Relaxed point defects in Ag2ZnSiS4 (Pc)

Each is one defect in a periodic cell, named by the atoms that it adds and removes. Nearby atoms may have rearranged, and its site needn't be the most stable one. Unless it was free, the lattice is the bulk crystal's, which may come from another functional.

P in place of one S atom (Ag16PS31Si8Zn8, charge +1), relaxed in r2SCAN:
64
Lattice="-6.3668 6.5535 7.9213 6.3668 6.5535 -7.9213 -6.4865 6.5535 -7.9185" pbc="T T T"
P -2.28 14.321 -11.961
Ag -3.261 12.102 -11.838
S 0.535 12.236 -11.844
S 0.567 8.77 -10.131
Ag -3.29 15.137 -9.951
Ag -3.391 8.684 -9.923
Ag 3.079 8.69 -9.919
Zn -0.063 11.017 -9.944
S -2.413 11.035 -9.682
S 1.033 11.811 -8.062
S -5.391 18.345 -8.079
S -5.399 11.792 -8.037
S -2.593 7.348 -7.91
Ag -0.063 7.529 -7.914
Ag -6.51 7.55 -7.882
Si -3.274 11.887 -7.915
S 3.806 7.409 -7.849
S -2.605 13.922 -7.828
S -2.632 10.852 -6.167
Zn -3.225 8.574 -6.022
Zn -3.258 15.171 -5.959
Ag -6.528 17.478 -6
Zn 3.175 8.625 -5.937
Ag -6.577 10.972 -5.936
Ag -0.129 11.014 -5.948
S -5.558 8.606 -5.751
S 0.811 8.621 -5.772
S -5.59 15.13 -5.756
S -2.135 7.858 -4.1
S -8.559 14.425 -4.085
S -2.142 14.396 -4.083
Ag -3.304 5.576 -3.985
Si -6.41 7.742 -4.004
Si -0.003 7.755 -4.012
Si -6.426 14.3 -3.981
S 0.648 5.72 -3.89
Ag -9.664 12.145 -3.915
Ag -3.224 12.078 -3.932
S -5.77 12.267 -3.894
S 0.651 12.283 -3.892
S 0.595 2.239 -2.2
S -5.84 8.761 -2.209
S 0.641 8.775 -2.238
Zn -0.014 11.028 -2.057
Zn -0.031 4.503 -2.023
Ag -3.347 8.638 -2.017
Zn -6.412 11.037 -2.044
S -2.372 4.534 -1.804
S -8.773 10.965 -1.805
S -2.352 11.012 -1.746
S -5.327 11.775 -0.126
Si -3.206 5.367 -0.027
Ag -0.019 7.552 -0.031
Si -9.635 11.872 -0.049
Si -3.203 11.928 -0.018
S -2.554 7.414 0.069
Ag -6.439 7.55 0.065
S -9.002 10.879 1.741
S -2.59 4.347 1.751
S -2.561 10.933 1.791
Zn -3.196 8.629 1.952
Ag -6.502 11.016 1.984
S -5.53 8.636 2.194
Si -6.372 7.761 3.947

P in place of one S atom (Ag16PS31Si8Zn8, charge +3), relaxed in r2SCAN:
64
Lattice="-6.3668 6.5535 7.9213 6.3668 6.5535 -7.9213 -6.4865 6.5535 -7.9185" pbc="T T T"
S -2.224 14.397 -12.079
S 0.565 8.679 -10.101
Ag 3.067 8.678 -9.964
Ag -3.422 15.256 -10.022
Ag -3.369 8.67 -9.925
Zn -0.116 10.817 -9.709
S -2.399 11.057 -9.734
S -5.371 11.878 -8.07
S -5.441 18.508 -8.086
S 1.087 11.77 -7.97
Si -3.241 11.935 -7.976
S -2.596 13.993 -7.952
S -2.591 7.408 -7.866
S 3.759 7.378 -7.884
Ag -6.455 14.215 -7.947
Ag -0.065 7.337 -7.848
Ag -6.691 17.126 -6.504
S -2.636 10.94 -6.187
Zn 3.103 8.632 -6.047
Zn -3.208 8.677 -6.028
Ag -6.523 11.06 -5.977
Zn -3.204 15.142 -6.021
S -5.579 8.651 -5.912
Ag -0.151 11.016 -5.913
S 0.769 8.637 -5.794
S -5.527 15.142 -5.724
Si -6.513 7.888 -4.233
S -2.2 7.845 -4.098
S -8.575 14.446 -4.11
S -2.148 14.409 -4.117
Ag -3.077 5.383 -3.992
Ag 3.163 5.524 -3.969
Si -0.038 7.805 -4.004
Si -6.456 14.316 -4.013
S 0.649 5.787 -3.883
Ag -3.258 12.119 -3.946
S -5.798 12.283 -3.882
S 0.656 12.313 -3.917
S -5.577 6.033 -3.426
S 0.645 2.294 -2.301
S 0.581 8.864 -2.253
P -5.519 7.803 -2.235
Zn -0.036 11.129 -2.066
Zn 0.011 4.53 -2.04
Ag -3.238 8.662 -1.935
Zn -6.644 11.805 -1.855
S -2.325 4.471 -1.755
S -2.388 11.032 -1.803
S -8.792 11.064 -1.782
Ag -0.105 1.138 -0.178
Si -9.68 11.951 -0.051
Si -3.133 5.322 0.015
Ag -6.468 7.439 0.029
S -5.335 11.559 -0.047
Si -3.218 11.899 -0.03
S -2.519 7.373 0.105
S -9.085 10.873 1.7
S -2.534 4.311 1.779
S -2.589 10.886 1.753
Zn -3.264 8.631 1.945
S -5.597 8.643 2.111
Ag -6.629 11.042 2.115
Si -6.387 7.778 3.895
Ag -3.194 5.587 3.96

P in place of one S atom (Ag16PS31Si8Zn8, charge +2, atomic moments summing to 0.7 μB), relaxed in r2SCAN:
64
Lattice="-6.3668 6.5535 7.9213 6.3668 6.5535 -7.9213 -6.4865 6.5535 -7.9185" pbc="T T T"
S -2.255 14.398 -12.102
Ag -3.302 12.062 -11.871
S 0.543 8.724 -10.111
Ag 3.045 8.685 -9.973
Ag -3.384 15.211 -9.983
Ag -3.373 8.659 -9.917
Zn -0.109 10.91 -9.773
S -2.411 11.042 -9.715
S -5.383 11.866 -8.06
S -5.428 18.497 -8.092
S 1.074 11.729 -7.963
Si -3.255 11.925 -7.964
Ag -0.06 7.339 -7.865
S -2.587 7.398 -7.866
S 3.757 7.381 -7.899
S -2.585 13.963 -7.914
Ag -6.684 17.126 -6.499
S -2.65 10.919 -6.178
Zn 3.098 8.639 -6.062
Zn -3.215 8.654 -6.014
Ag -6.533 11.037 -5.972
Zn -3.198 15.139 -6.022
S -5.59 8.634 -5.921
Ag -0.171 11.01 -5.883
S 0.776 8.621 -5.8
S -5.525 15.134 -5.73
Si -6.537 7.893 -4.228
S -2.167 7.855 -4.096
S -2.143 14.414 -4.112
S -8.571 14.452 -4.107
Ag -3.098 5.429 -4
Si -0.023 7.791 -4.009
Si -6.452 14.328 -4.009
S 0.665 5.774 -3.872
Ag -3.253 12.119 -3.946
S -5.795 12.291 -3.881
S 0.659 12.316 -3.906
S -5.593 6.059 -3.433
S 0.64 2.298 -2.292
P -5.557 7.9 -2.254
S 0.613 8.851 -2.259
Zn -0.026 11.106 -2.065
Zn -0.009 4.537 -2.026
Ag -3.263 8.677 -1.939
Zn -6.647 11.792 -1.862
S -2.336 4.477 -1.759
S -2.372 11.039 -1.802
S -8.795 11.055 -1.788
Ag -0.106 1.13 -0.174
S -5.33 11.566 -0.057
Si -3.156 5.328 0.01
Ag -6.436 7.461 0.03
Ag 0.024 7.654 -0.041
Si -9.667 11.939 -0.046
Si -3.21 11.9 -0.038
S -2.513 7.366 0.109
S -9.071 10.872 1.708
S -2.586 10.883 1.746
S -2.539 4.309 1.774
Zn -3.252 8.614 1.932
S -5.579 8.647 2.128
Ag -6.609 11.041 2.112
Ag -3.191 5.59 3.946
Si -6.382 7.781 3.9

P in place of one S atom (Ag16PS31Si8Zn8, charge -1), relaxed in r2SCAN:
64
Lattice="-6.3668 6.5535 7.9213 6.3668 6.5535 -7.9213 -6.4865 6.5535 -7.9185" pbc="T T T"
P -2.259 14.516 -11.975
S 0.639 12.297 -11.809
Ag -3.294 12.354 -11.722
S 0.519 8.804 -10.141
Ag 3.014 8.696 -9.953
Zn -0.077 11.094 -9.979
Ag -3.387 8.656 -9.938
Ag -3.392 15.124 -9.946
S -2.408 11.021 -9.679
S 1.037 11.838 -8.074
S -5.376 11.797 -8.039
S -5.383 18.348 -8.049
S -2.603 7.397 -7.86
S 3.804 7.393 -7.923
Ag -0.069 7.548 -7.905
Si -3.241 11.904 -7.934
Ag -6.476 14.102 -7.874
Ag -6.519 7.541 -7.848
S -2.606 13.939 -7.825
S -2.614 10.889 -6.16
Zn 3.202 8.535 -5.972
Zn -3.254 8.623 -5.99
Ag -6.597 10.962 -5.952
Ag -0.103 11.013 -5.964
Zn -3.261 15.187 -5.984
Ag -6.607 17.644 -5.919
S 0.826 8.623 -5.763
S -5.558 8.618 -5.743
S -5.599 15.219 -5.734
S -2.13 7.847 -4.116
S -8.58 14.412 -4.116
S -2.134 14.428 -4.099
Ag -3.222 5.539 -3.953
Si -6.495 7.77 -3.992
Si -0.001 7.76 -4.004
Ag -9.634 12.053 -3.981
Ag -3.267 12.12 -3.964
Si -6.449 14.325 -3.994
S 0.646 5.718 -3.897
S -5.803 12.29 -3.905
S 0.661 12.295 -3.897
S 0.599 2.232 -2.209
S -5.746 8.796 -2.231
S 0.582 8.782 -2.214
Zn -6.468 11.007 -2.054
Zn -0.005 4.507 -2.026
Ag -3.268 8.682 -2.025
Zn 0.005 11.056 -2.041
S -2.341 4.502 -1.788
S -8.797 11.032 -1.775
S -2.334 11.062 -1.816
S -5.326 11.804 -0.178
Si -3.192 11.91 -0.058
Si -3.196 5.382 -0.043
S -2.53 7.411 0.046
Ag -6.437 7.615 -0.049
Si -9.616 11.917 -0.035
S -2.604 4.32 1.694
S -8.983 10.889 1.735
S -2.604 10.91 1.733
Zn -3.189 8.649 1.901
Ag -6.474 11.025 1.941
S -5.532 8.624 2.166
Si -6.369 7.771 3.928

P in place of one S atom (Ag40PS79Si20Zn20, atomic moments summing to 0.6 μB), relaxed in r2SCAN:
160
Lattice="0.1197 0 15.8398 -12.7934 6.5535 7.9227 -6.3668 -13.1069 7.9213" pbc="T T T"
Ag -3.198 -1.036 3.955
S -5.755 -4.327 5.704
S -5.744 2.231 5.699
Ag -3.256 -4.454 5.918
Zn -6.385 -2.06 5.886
S -2.273 -2.073 6.123
S -5.27 -7.868 7.776
S -5.24 -1.289 7.77
S -11.694 5.249 7.771
Ag -6.372 -12.107 7.914
Ag -6.369 -5.559 7.933
Si -9.565 -1.201 7.887
Si -3.107 -1.199 7.872
Ag -6.372 1.004 7.922
S -8.906 0.834 7.984
S -2.426 0.842 7.959
S -8.926 -8.793 9.661
S -8.931 -2.22 9.658
S -2.495 -2.216 9.653
S -8.949 4.339 9.675
Zn -9.574 -11.053 9.836
Zn -9.561 -4.481 9.846
Zn -3.136 -4.48 9.839
Zn -9.558 2.074 9.842
Ag -12.885 4.404 9.837
Ag -6.42 -8.653 9.901
Ag -6.431 -2.09 9.865
S -5.477 -11.052 10.072
S -11.898 -4.475 10.105
S -5.473 -4.47 10.081
S -11.894 2.041 10.086
S -5.464 2.069 10.08
S -8.466 -11.843 11.72
S -8.45 -5.232 11.741
S -14.876 1.306 11.734
S -8.443 1.311 11.736
Si -6.329 -11.943 11.82
Si -6.318 -5.332 11.842
Si -12.746 1.193 11.845
Si -6.312 1.205 11.837
Ag -9.548 -7.548 11.874
S -12.087 -7.383 11.95
S -5.672 -7.359 11.947
Si -12.744 -5.349 11.857
Ag -9.557 -0.993 11.883
Ag -3.129 -0.994 11.877
S -12.093 -0.842 11.945
S -5.664 -0.83 11.936
S -12.108 5.667 11.889
P -5.662 -10.856 13.623
S -12.122 -4.324 13.629
S -5.694 -4.307 13.613
S -12.116 2.211 13.619
S -5.687 2.226 13.611
Ag -9.601 -10.973 13.811
Zn -12.751 -8.611 13.811
Zn -6.322 -8.643 13.792
Ag -9.625 -4.451 13.846
Ag -3.201 -4.461 13.849
Zn -12.757 -2.061 13.808
Zn -6.331 -2.053 13.797
Ag -9.62 2.095 13.841
Zn -12.726 4.479 13.78
Ag -16.053 -4.452 13.86
S -8.666 -2.063 14.049
S -2.238 -2.07 14.036
S -15.084 -8.618 14.061
S -8.671 -8.59 14.055
S -15.09 -2.064 14.056
Ag -6.238 -12.066 15.702
S -11.647 -7.857 15.713
S -5.224 -7.804 15.701
S -11.637 -1.309 15.703
S -5.213 -1.303 15.692
S -11.615 5.229 15.698
Si -15.93 -7.754 15.816
Si -9.516 -7.746 15.812
Ag -6.336 -5.506 15.844
Si -15.934 -1.203 15.813
Si -9.507 -1.205 15.808
Si -3.082 -1.209 15.794
Ag -6.317 1.002 15.842
S -15.272 -5.719 15.92
S -8.866 -5.708 15.917
Ag -12.741 -5.548 15.857
S -15.277 0.834 15.905
S -8.85 0.83 15.906
S -2.423 0.825 15.895
Ag -12.744 0.997 15.851
S -8.875 -8.771 17.581
S -15.312 -2.22 17.59
S -8.882 -2.224 17.584
S -2.463 -2.246 17.56
S -8.872 4.295 17.594
Zn -9.492 -11.035 17.741
Zn -3.087 -4.513 17.745
Ag -12.82 -8.658 17.812
Ag -6.368 -8.677 17.782
Zn -15.935 -4.486 17.776
Zn -9.518 -4.484 17.776
Ag -12.815 -2.089 17.804
Ag -6.381 -2.096 17.795
Zn -9.508 2.036 17.776
Ag -12.792 4.446 17.795
S -5.415 -11.066 17.988
S -11.861 -4.479 18.027
S -5.419 -4.48 18.017
S -11.843 2.058 18.014
S -5.423 2.061 18.008
S -8.387 -11.796 19.645
S -14.841 -5.207 19.71
S -8.394 -5.243 19.667
S -14.823 1.308 19.66
S -8.39 1.303 19.676
Si -6.257 -11.909 19.754
Ag -9.504 -7.55 19.806
Ag -15.948 -7.515 19.846
Si -6.263 -5.351 19.77
Si -12.702 -5.343 19.786
Ag -15.936 -0.995 19.842
Ag -9.509 -0.998 19.81
Si -12.694 1.202 19.772
Si -6.258 1.202 19.772
S -12.045 -7.377 19.867
S -5.61 -7.387 19.855
S -12.045 -0.834 19.876
S -5.609 -0.835 19.863
S -12.027 5.716 19.859
S -5.633 -10.879 21.524
S -12.063 2.228 21.54
S -12.06 -4.321 21.551
Zn -12.684 -8.62 21.723
Zn -6.264 -8.616 21.715
Zn -12.719 -2.066 21.733
Zn -12.695 4.489 21.718
Ag -9.557 -11.01 21.755
Ag -9.562 -4.454 21.774
Ag -9.569 2.106 21.77
Ag -16.086 -4.559 21.884
S -15.018 -8.626 21.977
S -8.6 -8.62 21.967
S -15.063 -2.12 21.984
S -8.601 -2.065 21.972
S -11.564 -7.884 23.624
S -11.576 -1.315 23.621
Si -15.849 -7.785 23.746
Si -9.434 -7.767 23.732
Si -15.894 -1.212 23.733
S -8.786 -5.728 23.831
Ag -12.61 -5.559 23.778
S -15.2 0.812 23.816
Ag -12.675 0.991 23.763
S -15.145 -5.767 23.887
S -15.256 -2.237 25.504
Ag -12.738 -8.656 25.734
Zn -15.874 -4.501 25.704
Ag -12.76 -2.097 25.721
S -14.756 -5.247 27.6
Ag -15.855 -7.559 27.73
Ag -15.867 -1 27.727
